Relaxed structures from a DFT study of CH3CHC adsorbed on Si-terminated C54-TiSi2(111)

They can include metastable forms and reference structures, such as a clean host or a free molecule. Learned potentials proposed many of the starting structures, and made any amorphous part.

A slab (C3H4Si48Ti24), relaxed in rev-vdW-DF2 with the first 30 atoms held:
79
Lattice="11.8869 0 0 -3.2621 11.4608 0 0 0 22.5" pbc="T T F"
Si 0.07 2.651 6
Si 6.014 2.651 6
Si 2.945 6.471 6
Si 8.889 6.471 6
Si -0.123 10.292 6
Si 5.82 10.292 6
Si 3.042 1.896 6.934
Si 8.986 1.896 6.934
Si -0.026 5.716 6.934
Si 5.917 5.716 6.934
Si 2.849 9.536 6.934
Si 8.792 9.536 6.934
Ti 5.072 0.384 7.256
Ti 11.016 0.384 7.256
Ti 2.004 4.204 7.256
Ti 7.947 4.204 7.256
Ti -1.065 8.024 7.256
Ti 4.879 8.024 7.256
Ti -0.968 3.448 8.19
Ti 4.975 3.448 8.19
Ti 1.907 7.269 8.19
Ti 7.85 7.269 8.19
Ti -1.162 11.089 8.19
Ti 4.782 11.089 8.19
Si 1.062 1.936 8.512
Si 7.005 1.936 8.512
Si 3.937 5.757 8.512
Si 9.88 5.757 8.512
Si 0.868 9.577 8.512
Si 6.812 9.577 8.512
Si 3.991 1.22 9.449
Si -2.127 8.845 9.45
Si 9.935 1.195 9.464
Si 0.926 5.022 9.454
Si 6.876 5.03 9.459
Si 3.806 8.846 9.454
Si 8.867 3.446 9.734
Si 2.922 3.454 9.729
Si -0.146 7.266 9.724
Si 5.793 7.269 9.734
Si 2.709 11.098 9.701
Si 8.661 11.077 9.717
Si -0.05 2.702 10.536
Si 5.89 2.703 10.536
Si 2.819 6.524 10.521
Si 8.783 6.513 10.541
Si -0.242 10.354 10.54
Si 5.656 10.328 10.642
Ti 1.989 1.183 11.115
Ti 7.926 1.189 11.116
Ti -1.072 4.996 11.133
Ti 4.872 5.009 11.127
Ti 1.785 8.82 11.082
Ti 7.77 8.807 11.099
Ti 4.924 0.448 11.871
Ti 10.918 0.449 11.89
Ti 1.857 4.257 11.898
Ti 7.815 4.263 11.9
Ti -1.192 8.083 11.888
Ti 4.73 8.079 11.957
Si 6.711 6.571 12.24
Si -2.287 10.375 12.234
Si 3.812 2.743 12.258
Si 9.749 2.725 12.268
Si 0.766 6.577 12.252
Si 3.602 10.403 12.317
Si 0.206 2.605 12.896
Si 6.152 2.597 12.892
Si 3.107 6.361 12.857
Si 9.04 6.417 12.905
Si 0.058 10.21 12.895
Si 6.314 10.183 13.017
C 4.675 9.592 13.639
C 4.329 8.576 14.513
H 3.262 8.444 14.734
H 6.319 8.012 15.155
C 5.273 7.925 15.483
H 5.041 6.861 15.634
H 5.179 8.419 16.467

A slab (C3H4Si48Ti24), relaxed in rev-vdW-DF2 with the first 30 atoms held:
79
Lattice="11.8869 0 0 -3.2621 11.4608 0 0 0 22.5" pbc="T T F"
Si 0.07 2.651 6
Si 6.014 2.651 6
Si 2.945 6.471 6
Si 8.889 6.471 6
Si -0.123 10.292 6
Si 5.82 10.292 6
Si 3.042 1.896 6.934
Si 8.986 1.896 6.934
Si -0.026 5.716 6.934
Si 5.917 5.716 6.934
Si 2.849 9.536 6.934
Si 8.792 9.536 6.934
Ti 5.072 0.384 7.256
Ti 11.016 0.384 7.256
Ti 2.004 4.204 7.256
Ti 7.947 4.204 7.256
Ti -1.065 8.024 7.256
Ti 4.879 8.024 7.256
Ti -0.968 3.448 8.19
Ti 4.975 3.448 8.19
Ti 1.907 7.269 8.19
Ti 7.85 7.269 8.19
Ti -1.162 11.089 8.19
Ti 4.782 11.089 8.19
Si 1.062 1.936 8.512
Si 7.005 1.936 8.512
Si 3.937 5.757 8.512
Si 9.88 5.757 8.512
Si 0.868 9.577 8.512
Si 6.812 9.577 8.512
Si 4.011 1.203 9.449
Si 6.866 5.041 9.449
Si 9.945 1.205 9.457
Si 0.923 5.016 9.463
Si 3.801 8.842 9.454
Si -2.136 8.851 9.459
Si 2.911 3.436 9.718
Si 8.848 3.458 9.705
Si -0.145 7.266 9.733
Si 5.797 7.275 9.73
Si 2.73 11.086 9.725
Si 8.668 11.09 9.739
Si 5.898 2.713 10.537
Si 2.825 6.522 10.537
Si 8.765 6.525 10.534
Si -0.231 10.331 10.54
Si 5.695 10.346 10.52
Si -0.101 2.689 10.636
Ti 2.019 1.163 11.094
Ti 7.926 1.182 11.085
Ti -1.087 5.012 11.115
Ti 4.863 5.003 11.115
Ti 1.803 8.817 11.134
Ti 7.747 8.828 11.125
Ti 4.948 0.444 11.888
Ti 1.901 4.27 11.89
Ti 7.798 4.272 11.868
Ti -1.199 8.085 11.899
Ti 4.732 8.077 11.899
Ti 10.865 0.441 11.966
Si 3.843 2.734 12.231
Si 0.737 6.547 12.267
Si 6.684 6.564 12.26
Si -2.308 10.39 12.26
Si 3.646 10.399 12.253
Si 9.729 2.773 12.356
Si 6.181 2.586 12.891
Si 3.08 6.423 12.897
Si 9.025 6.419 12.89
Si 0.027 10.242 12.902
Si 5.993 10.173 12.853
Si 0.571 2.507 12.987
C 10.822 1.954 13.652
C 10.513 0.958 14.563
H 8.358 1.214 14.635
H 11.338 0.416 15.046
C 9.188 0.865 15.265
H 5.703 11.309 15.618
H 9.224 1.52 16.156

A slab (C3H4Si48Ti24), relaxed in rev-vdW-DF2 with the first 30 atoms held:
79
Lattice="11.8869 0 0 -3.2621 11.4608 0 0 0 22.5" pbc="T T F"
Si 0.07 2.651 6
Si 6.014 2.651 6
Si 2.945 6.471 6
Si 8.889 6.471 6
Si -0.123 10.292 6
Si 5.82 10.292 6
Si 3.042 1.896 6.934
Si 8.986 1.896 6.934
Si -0.026 5.716 6.934
Si 5.917 5.716 6.934
Si 2.849 9.536 6.934
Si 8.792 9.536 6.934
Ti 5.072 0.384 7.256
Ti 11.016 0.384 7.256
Ti 2.004 4.204 7.256
Ti 7.947 4.204 7.256
Ti -1.065 8.024 7.256
Ti 4.879 8.024 7.256
Ti -0.968 3.448 8.19
Ti 4.975 3.448 8.19
Ti 1.907 7.269 8.19
Ti 7.85 7.269 8.19
Ti -1.162 11.089 8.19
Ti 4.782 11.089 8.19
Si 1.062 1.936 8.512
Si 7.005 1.936 8.512
Si 3.937 5.757 8.512
Si 9.88 5.757 8.512
Si 0.868 9.577 8.512
Si 6.812 9.577 8.512
Si 0.93 5.033 9.449
Si 4.001 1.212 9.453
Si 9.955 1.204 9.456
Si 6.89 5.033 9.468
Si -2.135 8.841 9.461
Si 3.795 8.85 9.452
Si 8.866 3.438 9.73
Si 2.936 3.464 9.748
Si -0.139 7.273 9.73
Si 5.81 7.28 9.745
Si 2.723 11.1 9.723
Si 8.669 11.079 9.73
Si -0.064 2.693 10.53
Si 8.777 6.514 10.539
Si 5.706 10.323 10.538
Si -0.253 10.357 10.533
Si 5.899 2.709 10.567
Si 2.811 6.57 10.6
Ti 1.979 1.183 11.111
Ti 7.949 1.162 11.097
Ti -1.067 5.01 11.144
Ti 7.755 8.814 11.142
Ti 1.768 8.861 11.061
Ti 4.852 5.001 11.242
Ti 10.88 0.427 11.899
Ti 4.966 0.456 11.911
Ti 1.876 4.265 11.915
Ti 7.815 4.269 11.894
Ti -1.147 8.064 11.905
Ti 4.712 8.058 11.896
Si 3.616 10.349 12.244
Si -2.292 10.371 12.248
Si 3.836 2.67 12.265
Si 9.738 2.727 12.268
Si 0.946 6.597 12.283
Si 6.692 6.569 12.302
Si 6.285 2.518 12.922
Si 0.192 2.599 12.887
Si 9.036 6.432 12.893
Si 0.055 10.233 12.887
Si 5.95 10.223 12.896
C 3.7 4.361 13.064
Si 3.293 6.249 13.192
C 3.883 4.864 14.456
H 4.928 5.022 14.768
H 1.923 4.365 15.246
C 2.98 4.351 15.554
H 3.236 3.305 15.804
H 3.089 4.952 16.469

A slab (C3H4Si48Ti24), relaxed in rev-vdW-DF2 with the first 30 atoms held:
79
Lattice="11.8869 0 0 -3.2621 11.4608 0 0 0 22.5" pbc="T T F"
Si 0.07 2.651 6
Si 6.014 2.651 6
Si 2.945 6.471 6
Si 8.889 6.471 6
Si -0.123 10.292 6
Si 5.82 10.292 6
Si 3.042 1.896 6.934
Si 8.986 1.896 6.934
Si -0.026 5.716 6.934
Si 5.917 5.716 6.934
Si 2.849 9.536 6.934
Si 8.792 9.536 6.934
Ti 5.072 0.384 7.256
Ti 11.016 0.384 7.256
Ti 2.004 4.204 7.256
Ti 7.947 4.204 7.256
Ti -1.065 8.024 7.256
Ti 4.879 8.024 7.256
Ti -0.968 3.448 8.19
Ti 4.975 3.448 8.19
Ti 1.907 7.269 8.19
Ti 7.85 7.269 8.19
Ti -1.162 11.089 8.19
Ti 4.782 11.089 8.19
Si 1.062 1.936 8.512
Si 7.005 1.936 8.512
Si 3.937 5.757 8.512
Si 9.88 5.757 8.512
Si 0.868 9.577 8.512
Si 6.812 9.577 8.512
Si 6.877 5.034 9.45
Si 4.013 1.204 9.455
Si 9.947 1.213 9.455
Si 0.941 5.035 9.472
Si -2.15 8.85 9.452
Si 3.809 8.841 9.46
Si 2.921 3.437 9.726
Si -0.134 7.284 9.746
Si 5.804 7.272 9.727
Si 2.727 11.08 9.73
Si 8.666 11.099 9.723
Si 8.885 3.466 9.753
Si 5.881 2.693 10.532
Si 2.834 6.516 10.539
Si -0.237 10.322 10.537
Si 5.691 10.358 10.533
Si -0.049 2.715 10.566
Si 8.756 6.567 10.6
Ti 2.006 1.161 11.093
Ti 7.924 1.185 11.116
Ti 4.875 5.01 11.139
Ti 1.813 8.816 11.142
Ti 7.711 8.86 11.061
Ti -1.094 5.002 11.276
Ti 4.938 0.426 11.899
Ti 10.908 0.458 11.912
Ti 1.877 4.267 11.89
Ti 7.815 4.267 11.906
Ti -1.238 8.051 11.9
Ti 4.796 8.064 11.902
Si -2.329 10.348 12.242
Si 3.653 10.371 12.249
Si 3.799 2.725 12.263
Si 9.774 2.675 12.291
Si 0.76 6.576 12.287
Si 6.881 6.594 12.281
Si 0.35 2.51 12.911
Si 6.141 2.597 12.891
Si 3.099 6.426 12.894
Si 0.005 10.22 12.894
Si 6 10.23 12.887
C 9.629 4.367 13.089
Si 9.204 6.261 13.205
C 9.656 4.87 14.504
H -0.118 5.327 14.734
H 8.779 4.569 15.098
C -0.957 4.916 15.314
H -0.666 3.902 15.643
H -1.096 5.533 16.215
